Relaxed structures from a DFT study of the fcc Cu(111) / 3 C atoms per nm² / fcc Cu(111) junction

They can include metastable forms and reference structures, such as a clean host or a free molecule. Learned potentials proposed many of the starting structures, and made any amorphous part.

One of the parted halves (C2Cu71), relaxed in r2SCAN with the first 24 atoms held:
73
Lattice="8.7585 0 0 -4.3793 7.5851 0 0 0 32" pbc="T T F"
Cu 2.92 0 6.5
Cu 7.299 0 6.5
Cu 0.73 1.264 6.5
Cu 5.109 1.264 6.5
Cu -1.46 2.528 6.5
Cu 2.92 2.528 6.5
Cu 0.73 3.793 6.5
Cu 5.109 3.793 6.5
Cu -1.46 5.057 6.5
Cu 2.92 5.057 6.5
Cu -3.649 6.321 6.5
Cu 0.73 6.321 6.5
Cu 1.46 0 8.564
Cu 5.839 0 8.564
Cu -0.73 1.264 8.564
Cu 3.649 1.264 8.564
Cu 1.46 2.528 8.564
Cu 5.839 2.528 8.564
Cu -0.73 3.793 8.564
Cu 3.649 3.793 8.564
Cu -2.92 5.057 8.564
Cu 1.46 5.057 8.564
Cu -0.73 6.321 8.564
Cu 3.649 6.321 8.564
Cu 4.384 0 10.622
Cu 2.196 1.262 10.626
Cu 6.573 1.26 10.616
Cu 0.004 2.526 10.618
Cu 4.385 2.526 10.627
Cu -2.189 3.791 10.624
Cu 2.196 3.791 10.614
Cu 0.004 5.056 10.618
Cu 4.385 5.056 10.627
Cu -2.186 6.322 10.616
Cu 2.196 6.32 10.625
Cu -4.374 7.583 10.622
Cu 7.312 -0.001 12.692
Cu 0.736 1.261 12.683
Cu 5.125 1.252 12.693
Cu 2.93 2.526 12.689
Cu 7.298 2.519 12.678
Cu 0.737 3.789 12.67
Cu 5.112 3.79 12.703
Cu -1.46 5.06 12.678
Cu 2.931 5.053 12.688
Cu -3.633 6.327 12.692
Cu 0.736 6.319 12.682
Cu -1.447 7.579 12.693
Cu 3.671 1.254 14.742
Cu 1.463 2.533 14.718
Cu -0.743 3.788 14.7
Cu 1.463 5.046 14.715
Cu 3.671 6.32 14.74
Cu 1.484 0.019 14.754
Cu -0.712 1.278 14.751
Cu 5.836 2.52 14.752
Cu 3.626 3.788 14.761
Cu 5.836 5.057 14.752
Cu -0.711 6.297 14.752
Cu 1.484 7.558 14.754
Cu 2.216 1.284 16.798
Cu 6.589 1.258 16.784
Cu 0.035 2.534 16.809
Cu 4.399 2.523 16.835
Cu -2.164 3.787 16.752
Cu 0.04 5.035 16.807
Cu 4.397 5.046 16.835
Cu -2.171 6.315 16.784
Cu 2.217 6.29 16.794
Cu -4.358 7.581 16.767
Cu 0.021 7.575 16.767
C 1.565 3.777 17.044
C 2.873 3.783 17.031

One of the parted halves (C2Cu59), relaxed in r2SCAN with the first 24 atoms held:
61
Lattice="8.7585 0 0 -4.3793 7.5851 0 0 0 32" pbc="T T F"
Cu -0.018 0.04 23.01
Cu 4.361 0.04 23.01
Cu 2.171 1.305 23.01
Cu 6.551 1.305 23.01
Cu -0.018 2.569 23.01
Cu 4.361 2.569 23.01
Cu -2.208 3.833 23.01
Cu 2.171 3.833 23.01
Cu -0.018 5.097 23.01
Cu 4.361 5.097 23.01
Cu -2.208 6.361 23.01
Cu 2.171 6.361 23.01
Cu 2.901 0.04 25.074
Cu 7.28 0.04 25.074
Cu 0.711 1.305 25.074
Cu 5.091 1.305 25.074
Cu -1.478 2.569 25.074
Cu 2.901 2.569 25.074
Cu 0.711 3.833 25.074
Cu 5.091 3.833 25.074
Cu -1.478 5.097 25.074
Cu 2.901 5.097 25.074
Cu -3.668 6.361 25.074
Cu 0.712 6.361 25.074
C 1.495 3.847 16.524
C 2.799 3.833 16.51
Cu 2.149 1.33 16.842
Cu -0.024 2.58 16.804
Cu 4.317 2.585 16.822
Cu -0.031 5.089 16.803
Cu 4.32 5.081 16.824
Cu 2.148 6.328 16.841
Cu 4.343 0.042 16.869
Cu 8.72 0.039 16.87
Cu 6.534 1.302 16.856
Cu 6.525 3.832 16.893
Cu -2.226 6.363 16.858
Cu 7.254 0.017 18.884
Cu 2.877 0.063 18.885
Cu 0.692 1.301 18.896
Cu 5.068 1.325 18.883
Cu -1.475 2.564 18.885
Cu 2.89 2.575 18.924
Cu 0.725 3.833 18.894
Cu 5.094 3.832 18.934
Cu -1.477 5.102 18.886
Cu 2.891 5.09 18.926
Cu 5.067 6.341 18.885
Cu 0.691 6.364 18.897
Cu 1.43 0.034 20.943
Cu 5.809 0.046 20.942
Cu 8 1.296 20.944
Cu -0.755 3.833 20.94
Cu -0.759 6.37 20.944
Cu 3.628 1.301 20.958
Cu 1.433 2.568 20.955
Cu 5.826 2.566 20.958
Cu 3.627 3.833 20.968
Cu -2.934 5.099 20.959
Cu 1.433 5.098 20.955
Cu 3.627 6.366 20.958

One of the parted halves (C2Cu71), relaxed in r2SCAN with the first 24 atoms held:
73
Lattice="8.7585 0 0 -4.3793 7.5851 0 0 0 32" pbc="T T F"
Cu 2.92 0 6.5
Cu 7.299 0 6.5
Cu 0.73 1.264 6.5
Cu 5.109 1.264 6.5
Cu -1.46 2.528 6.5
Cu 2.92 2.528 6.5
Cu 0.73 3.793 6.5
Cu 5.109 3.793 6.5
Cu -1.46 5.057 6.5
Cu 2.92 5.057 6.5
Cu -3.649 6.321 6.5
Cu 0.73 6.321 6.5
Cu 1.46 0 8.564
Cu 5.839 0 8.564
Cu -0.73 1.264 8.564
Cu 3.649 1.264 8.564
Cu 1.46 2.528 8.564
Cu 5.839 2.528 8.564
Cu -0.73 3.793 8.564
Cu 3.649 3.793 8.564
Cu -2.92 5.057 8.564
Cu 1.46 5.057 8.564
Cu -0.73 6.321 8.564
Cu 3.649 6.321 8.564
Cu 0.005 0.003 10.624
Cu 4.382 0.001 10.623
Cu 2.192 1.263 10.629
Cu 6.57 1.266 10.617
Cu 0.004 2.527 10.63
Cu 4.381 2.527 10.624
Cu -2.186 3.793 10.623
Cu 2.191 3.791 10.614
Cu 0.003 5.056 10.626
Cu 4.383 5.057 10.618
Cu -2.182 6.322 10.616
Cu 2.194 6.322 10.619
Cu 7.306 0.01 12.677
Cu 0.739 1.269 12.705
Cu 5.119 1.256 12.691
Cu 2.925 2.526 12.687
Cu 7.298 2.527 12.693
Cu 0.737 3.791 12.688
Cu 5.119 3.792 12.68
Cu -1.458 5.056 12.693
Cu 2.928 5.059 12.669
Cu -3.631 6.327 12.675
Cu 0.737 6.323 12.683
Cu -1.449 7.577 12.692
Cu 3.652 1.251 14.739
Cu -0.733 3.784 14.74
Cu 3.652 3.799 14.713
Cu 1.475 5.057 14.718
Cu 3.665 6.338 14.7
Cu 1.474 0.004 14.753
Cu -0.726 1.276 14.753
Cu 5.815 2.526 14.75
Cu 1.481 2.553 14.763
Cu 5.822 5.054 14.75
Cu -0.715 6.295 14.753
Cu 1.475 7.568 14.753
Cu 2.186 1.251 16.838
Cu 6.563 1.255 16.786
Cu 0.001 2.521 16.833
Cu 4.349 2.524 16.796
Cu 6.56 3.781 16.767
Cu 0.014 5.029 16.796
Cu 4.349 5.035 16.808
Cu -2.194 6.307 16.785
Cu 2.186 6.293 16.814
Cu -0.003 7.572 16.769
Cu 4.371 7.569 16.753
C 1.871 3.196 17.033
C 2.488 4.352 17.048

One of the parted halves (Cu48), relaxed in r2SCAN with the first 24 atoms held:
48
Lattice="8.7585 0 0 -4.3793 7.5851 0 0 0 32" pbc="T T F"
Cu -0.018 0.04 23.01
Cu 4.361 0.04 23.01
Cu 2.171 1.305 23.01
Cu 6.551 1.305 23.01
Cu -0.018 2.569 23.01
Cu 4.361 2.569 23.01
Cu -2.208 3.833 23.01
Cu 2.171 3.833 23.01
Cu -0.018 5.097 23.01
Cu 4.361 5.097 23.01
Cu -2.208 6.361 23.01
Cu 2.171 6.361 23.01
Cu 2.901 0.04 25.074
Cu 7.28 0.04 25.074
Cu 0.711 1.305 25.074
Cu 5.091 1.305 25.074
Cu -1.478 2.569 25.074
Cu 2.901 2.569 25.074
Cu 0.711 3.833 25.074
Cu 5.091 3.833 25.074
Cu -1.478 5.097 25.074
Cu 2.901 5.097 25.074
Cu -3.668 6.361 25.074
Cu 0.712 6.361 25.074
Cu 2.885 0.04 18.925
Cu 7.265 0.04 18.924
Cu 0.696 1.304 18.924
Cu 5.076 1.304 18.925
Cu 2.886 2.568 18.925
Cu 7.265 2.568 18.924
Cu 0.696 3.832 18.924
Cu 5.076 3.831 18.924
Cu -1.495 5.096 18.923
Cu 2.886 5.096 18.924
Cu 0.696 6.361 18.924
Cu 5.075 6.361 18.924
Cu 1.432 0.04 20.961
Cu 5.812 0.04 20.961
Cu 3.622 1.304 20.961
Cu 8.002 1.304 20.961
Cu 1.433 2.569 20.961
Cu 5.812 2.568 20.961
Cu -0.756 3.833 20.96
Cu 3.623 3.832 20.961
Cu 1.432 5.097 20.96
Cu 5.812 5.096 20.96
Cu -0.757 6.361 20.96
Cu 3.623 6.361 20.96
